Relaxed structures: Pm-3m VIr3(100) on Fm-3m YSe(100)

5 cells of VIr3(100) on 4 of YSe(100), with [02-1] along [011]; the film is strained by −4.4% and −4.4% in the plane and +3.1% along its normal. The learned potential PET-MAD placed the film on the substrate, for up to three pairs of terminations. DFT then relaxed up to 6 Å on each side of the interface, with the rest of the substrate held and the rest of the film rigid, and the same atoms of each slab alone.

The strained slab of Pm-3m VIr3(100) alone (60 Ir and 20 V atoms), relaxed in r2SCAN+rVV10:
80
Lattice="8.1197 0 0 0 8.1197 0 0 0 26.88" pbc="T T F"
Ir 2.862 0.411 6.576
Ir 0.426 1.223 6.576
Ir 6.11 2.035 6.576
Ir 3.674 2.847 6.576
Ir 1.238 3.659 6.576
Ir 6.922 4.471 6.576
Ir 4.486 5.283 6.576
Ir 2.05 6.095 6.576
Ir 7.734 6.907 6.576
Ir 5.298 7.719 6.576
V 4.486 1.223 8.335
V 7.734 2.847 8.335
V 2.862 4.471 8.335
V 6.11 6.095 8.335
V 1.238 7.719 8.335
Ir 6.922 0.411 8.508
Ir 2.051 2.035 8.508
Ir 5.298 3.659 8.508
Ir 0.426 5.283 8.508
Ir 3.674 6.907 8.508
Ir 2.862 0.411 10.451
Ir 0.426 1.223 10.451
Ir 6.11 2.035 10.451
Ir 3.674 2.847 10.451
Ir 1.238 3.659 10.451
Ir 6.922 4.471 10.451
Ir 4.486 5.283 10.451
Ir 2.05 6.095 10.451
Ir 7.734 6.907 10.451
Ir 5.298 7.719 10.451
Ir 6.922 0.411 12.413
V 4.486 1.223 12.411
Ir 2.05 2.035 12.413
V 7.734 2.847 12.411
Ir 5.298 3.659 12.413
V 2.862 4.471 12.411
Ir 0.426 5.283 12.413
V 6.11 6.095 12.411
Ir 3.674 6.907 12.413
V 1.238 7.719 12.411
Ir 2.862 0.41 14.371
Ir 0.427 1.222 14.371
Ir 6.11 2.034 14.371
Ir 3.675 2.846 14.371
Ir 1.238 3.658 14.371
Ir 6.922 4.47 14.371
Ir 4.486 5.282 14.371
Ir 2.051 6.094 14.371
Ir 7.734 6.906 14.371
Ir 5.298 7.718 14.371
Ir 6.921 0.409 16.336
V 4.489 1.221 16.273
Ir 2.049 2.033 16.336
V 7.737 2.845 16.273
Ir 5.297 3.656 16.336
V 2.865 4.469 16.273
Ir 0.425 5.28 16.336
V 6.113 6.093 16.273
Ir 3.673 6.904 16.336
V 1.242 7.717 16.273
Ir 2.862 0.409 18.294
Ir 0.427 1.22 18.295
Ir 6.11 2.033 18.294
Ir 3.675 2.844 18.295
Ir 1.238 3.656 18.294
Ir 6.923 4.468 18.295
Ir 4.486 5.28 18.294
Ir 2.051 6.092 18.295
Ir 7.734 6.904 18.294
Ir 5.299 7.716 18.295
Ir 6.921 0.41 20.245
V 4.491 1.22 20.19
Ir 2.049 2.033 20.245
V 7.739 2.844 20.19
Ir 5.297 3.657 20.245
V 2.867 4.468 20.19
Ir 0.425 5.281 20.245
V 6.115 6.092 20.19
Ir 3.673 6.905 20.245
V 1.243 7.716 20.19

The interface (60 Ir, 20 Se, 20 V and 20 Y atoms), relaxed in r2SCAN+rVV10:
120
Lattice="8.1197 0 0 0 8.1197 0 0 0 43.2" pbc="T T F"
Se 2.03 2.028 7.306
Se 6.09 2.028 7.306
Se 2.03 6.088 7.306
Se 6.09 6.088 7.306
Y 0 4.057 7.703
Y 4.059 4.057 7.703
Y 0 8.117 7.703
Y 4.059 8.117 7.703
Y 2.03 2.024 10.28
Y 6.09 2.024 10.28
Y 2.03 6.083 10.28
Y 6.09 6.083 10.28
Se -0.001 4.055 10.425
Se 4.059 4.055 10.425
Se -0.001 8.115 10.425
Se 4.059 8.115 10.425
Y 0 0 13.217
Y 4.06 0 13.217
Se 2.03 2.03 13.217
Se 6.09 2.03 13.217
Y 0 4.06 13.217
Y 4.06 4.06 13.217
Se 2.03 6.09 13.217
Se 6.09 6.09 13.217
Y 6.089 2.038 16.031
Y 2.03 6.097 16.031
Y 6.09 6.09 16.05
Y 2.031 2.031 16.056
Se -0.001 0.008 16.175
Se 4.061 0.006 16.173
Se 0.006 4.061 16.175
Se 4.055 4.063 16.174
Se 6.069 2.046 18.818
Se 2.027 6.102 18.818
Se 6.108 6.093 18.895
Se 2.035 2.026 18.992
Y 4.146 0.064 19.646
Y 8.034 3.957 19.688
Y 3.968 4.174 19.67
Y 0.074 8.062 19.667
V 2.015 1.929 21.969
Ir 6.022 5.941 22.048
Ir 4.375 1.081 22.228
Ir 7.733 2.692 22.218
Ir 2.777 4.305 22.219
Ir 1.164 7.662 22.228
V 6.774 0.358 22.316
V 5.317 3.444 22.285
V 0.429 5.248 22.319
V 3.516 6.707 22.283
Ir 6.858 4.349 24.106
Ir 4.427 5.147 24.112
Ir 7.652 6.783 24.125
Ir 5.222 7.574 24.131
Ir 2.789 0.285 24.226
Ir 0.358 1.094 24.246
Ir 6.041 1.904 24.217
Ir 3.598 2.716 24.206
Ir 1.169 3.525 24.226
Ir 1.981 5.967 24.218
Ir 6.042 5.961 26.133
V 6.862 0.281 26.172
Ir 4.421 1.089 26.162
V 1.98 1.905 26.175
Ir 7.657 2.728 26.164
V 5.218 3.532 26.177
Ir 2.802 4.345 26.159
V 0.358 5.142 26.175
V 3.607 6.787 26.172
Ir 1.163 7.581 26.168
Ir 2.793 0.281 28.132
Ir 0.357 1.093 28.132
Ir 6.041 1.905 28.132
Ir 3.604 2.717 28.132
Ir 1.169 3.529 28.132
Ir 6.852 4.341 28.132
Ir 4.417 5.153 28.132
Ir 1.98 5.965 28.132
Ir 7.665 6.777 28.132
Ir 5.228 7.589 28.132
V 6.853 0.282 30.091
Ir 4.417 1.094 30.092
V 1.981 1.906 30.091
Ir 7.664 2.718 30.092
V 5.229 3.53 30.091
Ir 2.792 4.342 30.092
V 0.357 5.154 30.091
Ir 6.04 5.966 30.092
V 3.605 6.778 30.091
Ir 1.169 7.59 30.092
Ir 2.793 0.281 32.037
Ir 0.357 1.094 32.037
Ir 6.041 1.905 32.037
Ir 3.605 2.718 32.037
Ir 1.169 3.529 32.037
Ir 6.853 4.341 32.037
Ir 4.417 5.152 32.037
Ir 1.981 5.965 32.037
Ir 7.665 6.777 32.037
Ir 5.229 7.589 32.037
V 6.853 0.279 34.003
Ir 4.417 1.094 34.001
V 1.981 1.903 34.003
Ir 7.665 2.718 34.001
V 5.229 3.527 34.003
Ir 2.793 4.342 34.001
V 0.357 5.151 34.003
Ir 6.041 5.966 34.001
V 3.605 6.775 34.003
Ir 1.169 7.59 34.001
Ir 2.795 0.279 35.871
Ir 0.358 1.092 35.871
Ir 6.043 1.903 35.871
Ir 3.606 2.716 35.871
Ir 1.171 3.526 35.871
Ir 6.853 4.34 35.871
Ir 4.419 5.15 35.871
Ir 1.982 5.964 35.871
Ir 7.667 6.774 35.871
Ir 5.229 7.588 35.871

The strained slab of Pm-3m VIr3(100) alone (60 Ir and 20 V atoms), relaxed in r2SCAN+rVV10:
80
Lattice="8.1197 0 0 0 8.1197 0 0 0 26.88" pbc="T T F"
V 6.857 0.293 6.564
Ir 4.417 1.107 6.63
V 1.985 1.917 6.564
Ir 7.666 2.732 6.63
V 5.233 3.54 6.564
Ir 2.793 4.355 6.63
V 0.361 5.165 6.564
Ir 6.042 5.979 6.63
V 3.609 6.788 6.564
Ir 1.17 7.603 6.63
Ir 2.794 0.295 8.569
Ir 0.358 1.106 8.569
Ir 6.042 1.919 8.569
Ir 3.606 2.73 8.569
Ir 1.17 3.542 8.57
Ir 6.854 4.354 8.569
Ir 4.418 5.166 8.569
Ir 1.982 5.978 8.569
Ir 7.666 6.79 8.569
Ir 5.23 7.602 8.569
V 6.855 0.294 10.546
Ir 4.418 1.107 10.534
V 1.983 1.918 10.545
Ir 7.666 2.73 10.534
V 5.231 3.542 10.546
Ir 2.794 4.354 10.534
V 0.359 5.166 10.545
Ir 6.042 5.978 10.534
V 3.607 6.79 10.545
Ir 1.17 7.602 10.534
Ir 2.795 0.294 12.508
Ir 0.358 1.107 12.507
Ir 6.042 1.919 12.508
Ir 3.606 2.73 12.507
Ir 1.171 3.542 12.508
Ir 6.854 4.354 12.507
Ir 4.418 5.166 12.508
Ir 1.982 5.978 12.507
Ir 7.666 6.79 12.508
Ir 5.23 7.602 12.507
V 6.854 0.295 14.466
Ir 4.418 1.107 14.468
V 1.982 1.919 14.466
Ir 7.666 2.731 14.468
V 5.23 3.543 14.466
Ir 2.794 4.355 14.468
V 0.358 5.167 14.466
Ir 6.042 5.979 14.468
V 3.606 6.791 14.466
Ir 1.17 7.603 14.468
Ir 2.795 0.294 16.412
Ir 0.359 1.107 16.412
Ir 6.043 1.918 16.412
Ir 3.607 2.731 16.412
Ir 1.171 3.542 16.412
Ir 6.855 4.355 16.412
Ir 4.419 5.166 16.412
Ir 1.983 5.979 16.412
Ir 7.667 6.79 16.412
Ir 5.231 7.603 16.412
V 6.854 0.293 18.379
Ir 4.419 1.107 18.377
V 1.983 1.917 18.379
Ir 7.667 2.731 18.377
V 5.231 3.541 18.379
Ir 2.795 4.355 18.377
V 0.359 5.165 18.379
Ir 6.043 5.979 18.377
V 3.607 6.789 18.379
Ir 1.171 7.603 18.377
Ir 2.797 0.292 20.246
Ir 0.359 1.106 20.246
Ir 6.045 1.916 20.246
Ir 3.607 2.73 20.246
Ir 1.173 3.54 20.246
Ir 6.855 4.354 20.246
Ir 4.421 5.164 20.246
Ir 1.983 5.978 20.246
Ir 7.669 6.788 20.246
Ir 5.231 7.601 20.246
